Relaxed structures: Pm-3m TbZn(110) on Pm-3m LuPd(110)

1 cell of TbZn(110) on 1 of LuPd(110), with [001] along [001]; the film is strained by −4.2% and −4.2% in the plane and +3.0% along its normal. The learned potential PET-MAD placed the film on the substrate, for up to three pairs of terminations. DFT then relaxed up to 6 Å on each side of the interface, with the rest of the substrate held and the rest of the film rigid, and the same atoms of each slab alone.

The interface (5 Lu, 5 Pd, 5 Tb and 5 Zn atoms), relaxed in r2SCAN+rVV10:
20
Lattice="3.3955 0 0 0 4.802 0 0 0 35.84" pbc="T T F"
Lu 3.393 4.789 6.683
Pd 1.697 2.385 6.946
Pd 1.698 4.794 9.021
Lu 3.394 2.394 9.165
Lu 0 0 11.518
Pd 1.698 2.401 11.518
Pd 1.702 0.007 13.905
Lu 0.005 2.408 13.898
Lu 0.008 0.011 16.264
Pd 1.707 2.415 16.284
Zn 1.71 0.013 18.777
Tb 0.012 2.415 18.761
Tb 0.015 0.019 21.312
Zn 1.712 2.42 21.322
Zn 1.712 0.021 23.888
Tb 0.015 2.422 23.888
Tb 0.015 0.019 26.409
Zn 1.715 2.421 26.621
Zn 1.711 0.016 28.867
Tb 0.014 2.418 29.142

The slab of Pm-3m LuPd(110) alone (5 Lu and 5 Pd atoms), relaxed in r2SCAN+rVV10:
10
Lattice="3.3955 0 0 0 4.802 0 0 0 23.04" pbc="T T F"
Lu 3.393 4.789 6.684
Pd 1.697 2.385 6.947
Pd 1.698 4.794 9.023
Lu 3.394 2.394 9.167
Lu 0 0 11.519
Pd 1.698 2.401 11.519
Lu 0.001 2.402 13.875
Pd 1.698 0.001 13.982
Pd 1.7 2.403 16.058
Lu 0.002 0.001 16.296

The strained slab of Pm-3m TbZn(110) alone (5 Tb and 5 Zn atoms), relaxed in r2SCAN+rVV10:
10
Lattice="3.3955 0 0 0 4.802 0 0 0 24" pbc="T T F"
Tb 0.018 2.425 6.821
Zn 1.716 0.024 7
Zn 1.716 2.427 9.322
Tb 0.018 0.026 9.487
Zn 1.716 0.028 11.998
Tb 0.018 2.429 11.998
Tb 0.018 0.026 14.519
Zn 1.718 2.427 14.731
Zn 1.714 0.022 16.977
Tb 0.018 2.425 17.252
